Relaxed crystal structures

La3Pd3O11 (Pn-3), relaxed in r2SCAN:
{"group": "Pn-3", "origin": 2, "cell": {"a": 9.461}, "sites": [["La", "4b", 0, 0, 0], ["La", "8e", 0.3876, 0.3876, 0.3876], ["Pd", "12g", 0.0941, 0.75, 0.25], ["O", "8e", 0.1446, 0.1446, 0.1446], ["O", "12f", 0.6102, 0.25, 0.25], ["O", "24h", 0.039, 0.084, 0.7464]]}

Pb3Sb3O11 (Pn-3), relaxed in r2SCAN:
{"group": "Pn-3", "origin": 2, "cell": {"a": 9.712}, "sites": [["Pb", "4b", 0, 0, 0], ["Pb", "8e", 0.3817, 0.3817, 0.3817], ["Sb", "12g", 0.0943, 0.75, 0.25], ["O", "8e", 0.1407, 0.1407, 0.1407], ["O", "12f", 0.6166, 0.25, 0.25], ["O", "24h", 0.041, 0.0979, 0.7556]]}

Tl3Sb3O11 (R-3), relaxed in r2SCAN:
{"group": "R-3", "cell": {"a": 13.541, "c": 16.823}, "sites": [["Tl", "3a", 0, 0, 0], ["Tl", "6c", 0, 0, 0.3632], ["Tl", "9e", 0.5, 0, 0], ["Tl", "18f", 0.0888, 0.1781, 0.8003], ["Sb", "18f", 0.0495, 0.4452, 0.6977], ["Sb", "18f", 0.0554, 0.4505, 0.1977], ["O", "6c", 0, 0, 0.1279], ["O", "18f", 0.005, 0.6431, 0.8995], ["O", "18f", 0.0101, 0.6872, 0.7293], ["O", "18f", 0.0782, 0.867, 0.9647], ["O", "18f", 0.0778, 0.9211, 0.2883], ["O", "18f", 0.0788, 0.871, 0.4586], ["O", "18f", 0.0866, 0.5417, 0.7945], ["O", "18f", 0.0942, 0.5495, 0.2931]]}

Bi3Mn3O11 (Pn-3), relaxed in r2SCAN:
{"group": "Pn-3", "origin": 2, "cell": {"a": 9.096}, "sites": [["Bi", "4b", 0, 0, 0], ["Bi", "8e", 0.3882, 0.3882, 0.3882], ["Mn", "12g", 0.0969, 0.75, 0.25], ["O", "8e", 0.1459, 0.1459, 0.1459], ["O", "12f", 0.6134, 0.25, 0.25], ["O", "24h", 0.0399, 0.0908, 0.755]]}

CaBi2Mn3O11 (Pn-3), relaxed in SCAN:
{"group": "Pn-3", "origin": 2, "cell": {"a": 9.04}, "sites": [["Ca", "4b", 0, 0, 0], ["Bi", "8e", 0.386, 0.386, 0.386], ["Mn", "12g", 0.0946, 0.75, 0.25], ["O", "8e", 0.1452, 0.1452, 0.1452], ["O", "12f", 0.6143, 0.25, 0.25], ["O", "24h", 0.0397, 0.093, 0.7504]]}

YBi2Mn3O11 (Pn-3), relaxed in HSE06:
{"group": "Pn-3", "origin": 2, "cell": {"a": 9.027}, "sites": [["Y", "4b", 0, 0, 0], ["Bi", "8e", 0.3867, 0.3867, 0.3867], ["Mn", "12g", 0.0953, 0.75, 0.25], ["O", "8e", 0.1454, 0.1454, 0.1454], ["O", "12f", 0.6135, 0.25, 0.25], ["O", "24h", 0.0388, 0.0884, 0.7535]]}

Bi2Mn3InO11 (Pn-3), relaxed in HSE06:
{"group": "Pn-3", "origin": 2, "cell": {"a": 8.965}, "sites": [["In", "4b", 0, 0, 0], ["Bi", "8e", 0.3876, 0.3876, 0.3876], ["Mn", "12g", 0.0951, 0.75, 0.25], ["O", "8e", 0.1429, 0.1429, 0.1429], ["O", "12f", 0.6132, 0.25, 0.25], ["O", "24h", 0.0386, 0.086, 0.7557]]}

YBi2Mn3O11 (Pn-3), relaxed in r2SCAN:
{"group": "Pn-3", "origin": 2, "cell": {"a": 9.051}, "sites": [["Y", "4b", 0, 0, 0], ["Bi", "8e", 0.3871, 0.3871, 0.3871], ["Mn", "12g", 0.0954, 0.75, 0.25], ["O", "8e", 0.1449, 0.1449, 0.1449], ["O", "12f", 0.6133, 0.25, 0.25], ["O", "24h", 0.0391, 0.09, 0.754]]}
